Relaxed surfaces of BaIn2SbBi (P2/m)

Miller indices refer to the conventional cell with roughly a = 10.8 Å, b = 4.6 Å, c = 14.1 Å, beta = 95.5°. A slab's termination, or an adsorbate's site, needn't be the most stable one. Unless it was free, the lattice is the bulk crystal's, which may come from another functional.

A (001) slab (4 Ba, 4 Bi, 8 In and 4 Sb atoms), relaxed in r2SCAN+rVV10 with the first 9 atoms held:
20
Lattice="4.6704 0 0 0 10.8513 0 0 0 27.8138" pbc="T T F"
Sb 2.335 2.865 11.533
Ba 0 5.426 11.917
Sb 2.335 7.986 12.301
In 0 9.682 12.693
In 2.335 3.1 14.394
Bi 0 4.688 15.339
Sb 0 9.958 15.571
Ba 2.335 7.35 15.775
In 2.335 0.799 15.934
Sb 0 0.913 8.193
Ba 2.335 3.535 8.205
Bi 0 6.101 8.364
In 2.335 10.135 8.547
In 2.335 7.484 9.414
In 0 1.18 11.129
In 0 3.5 18.063
Bi 2.335 1.887 18.731
Ba 0 10.187 18.967
In 0 6.026 19.227
Bi 2.335 7.693 19.46

A (210) slab (12 Ba, 12 Bi, 24 In and 12 Sb atoms), relaxed in r2SCAN+rVV10:
60
Lattice="14.2727 0 0 0.9281 14.2878 0 0 0 24.9125" pbc="T T F"
Bi 3.902 1.254 8.577
Sb 4.633 8.593 8.59
Bi 7.512 4.656 8.709
In 4.81 5.768 8.714
In 6.67 1.877 8.818
Sb 1.603 11.788 8.842
Ba 5.129 12.028 8.787
Ba 0.459 0.97 8.902
Sb 14.451 4.382 8.929
Ba 8.064 8.103 8.949
Bi 8.618 11.512 8.854
In 1.835 8.952 9.002
Bi 11.263 0.602 9.078
Sb 11.407 7.593 9.158
In 13.096 12.124 9.211
In 2.908 3.881 9.324
Ba 11.058 4.162 9.278
In 9.396 14.181 9.645
In 14.125 7.088 9.71
In 11.087 10.319 9.833
In 4.888 8.849 11.515
In 6.87 4.979 11.648
In 1.828 12.076 11.773
In 12.02 0.977 11.958
Bi 3.97 4.45 12.145
Ba 4.057 0.851 12.23
Sb 4.646 11.663 12.171
Sb 0.575 0.612 12.323
Bi 7.524 7.765 12.399
Bi 7.677 0.416 12.513
Ba 0.464 4.091 12.456
Ba 8.065 11.234 12.456
Sb 14.626 7.569 12.59
Ba 11.144 7.33 12.682
Sb 11.483 10.806 12.741
Bi 11.231 3.731 12.767
In 3.18 7.204 12.955
In 14.301 10.393 13.14
In 8.331 3.202 13.265
In 11.241 13.619 13.397
In 5.042 12.15 15.08
In 1.076 1.093 15.202
In 6.733 8.288 15.267
Ba 4.143 4.019 15.635
In 12.293 4.3 15.589
In 3.033 10.345 15.702
Sb 3.794 0.588 15.755
Bi 3.938 7.579 15.835
In 14.294 13.517 15.91
Ba 7.137 0.078 15.964
Sb 0.75 3.799 15.984
Ba 0.469 7.211 16.011
In 8.531 6.304 16.095
Ba 11 10.44 16.125
Sb 14.526 10.681 16.07
Bi 7.511 10.956 16.058
In 10.391 2.413 16.199
Bi 7.689 3.525 16.203
Bi 11.298 6.927 16.335
Sb 11.496 13.876 16.323

A (001) slab (4 Ba, 4 Bi, 8 In and 4 Sb atoms), relaxed in r2SCAN+rVV10 with the first 9 atoms held:
20
Lattice="4.6704 0 0 0 10.8513 0 0 0 28.3199" pbc="T T F"
Bi 0 4.688 12.098
Sb 0 9.958 12.331
Ba 2.335 7.35 12.535
In 2.335 0.799 12.693
In 0 3.727 14.9
Bi 2.335 1.985 15.432
Ba 0 10.241 15.787
Bi 2.335 7.646 16.141
In 0 5.904 16.673
Sb 2.335 2.773 8.266
In 0 1.113 8.621
Ba 0 5.357 8.655
Sb 2.335 7.786 8.962
In 0 9.307 9.51
In 2.335 3.11 11.169
In 2.335 9.15 18.815
Ba 2.335 2.25 18.944
Sb 0 10.678 19.295
Bi 0 4.82 19.517
In 2.335 6.538 19.702

A (110) slab (12 Ba, 12 Bi, 24 In and 12 Sb atoms), relaxed in r2SCAN+rVV10 with the first 22 atoms held:
60
Lattice="11.8137 0 0 -1.1213 14.2286 0 0 0 28.6707" pbc="T T F"
In 3.423 6.17 12.187
In 9.035 10.152 12.196
Bi 4.306 3.357 12.472
Ba 3.862 14.156 12.648
Bi 4.54 10.726 12.823
In -0.19 3.931 13.099
In 5.423 7.913 13.108
Bi 0.9 6.652 13.661
Sb 0.587 13.733 13.766
Ba 1.171 10.253 13.9
In 1.924 2.361 13.957
In 8.893 0.646 14.356
Sb 9.146 3.519 14.562
Ba 9.407 6.969 14.791
Sb 9.667 10.419 15.02
In 9.92 13.291 15.227
In 5.075 11.576 15.626
Ba 5.828 3.685 15.683
Sb 6.413 0.204 15.816
Bi 6.1 7.285 15.922
In 1.577 6.024 16.475
In 7.189 10.006 16.483
Bi 6.34 3.343 8.009
In 5.438 5.96 8.361
Bi 6.401 10.935 8.389
Ba 5.689 14.217 8.4
In 6.824 8.273 9.047
Bi 2.809 6.795 9.277
Sb 2.532 13.77 9.395
In 4.101 2.317 9.557
In 1.945 4.013 9.592
Ba 3.027 10.419 9.638
Sb 11.035 3.611 10.253
Ba -0.477 7.083 10.472
In 11.026 0.794 10.733
Sb -0.3 10.414 10.711
In 0.202 13.173 10.913
In 6.911 11.64 11.205
Ba 7.71 3.762 11.322
Sb 8.311 0.291 11.509
Bi 7.96 7.397 11.59
Bi 2.409 3.202 16.802
Ba 1.983 13.998 16.991
Bi 2.72 10.549 17.198
In 9.618 3.981 17.43
In 11.629 2.082 17.611
In 3.625 7.656 17.552
Bi 10.907 6.508 18.036
Ba -0.737 10.003 18.141
Sb 10.515 13.529 18.091
In 6.773 0.695 18.689
In 7.793 13.093 18.826
Sb 7.276 3.453 18.933
Ba 7.519 6.818 19.116
Sb 7.843 10.278 19.341
In 3.689 11.882 19.665
Ba 4.091 3.611 19.907
Sb 4.388 0.271 20.223
In 5.185 9.653 20.196
Bi 4.139 7.06 20.407
